Relaxed crystal structures

Fe2CoAl (Pmmm), relaxed in r2SCAN:
{"group": "Pmmm", "cell": {"a": 4.052, "b": 3.955, "c": 2.944}, "sites": [["Al", "1a", 0, 0, 0], ["Fe", "1f", 0.5, 0.5, 0], ["Fe", "1d", 0.5, 0, 0.5], ["Co", "1g", 0, 0.5, 0.5]]}
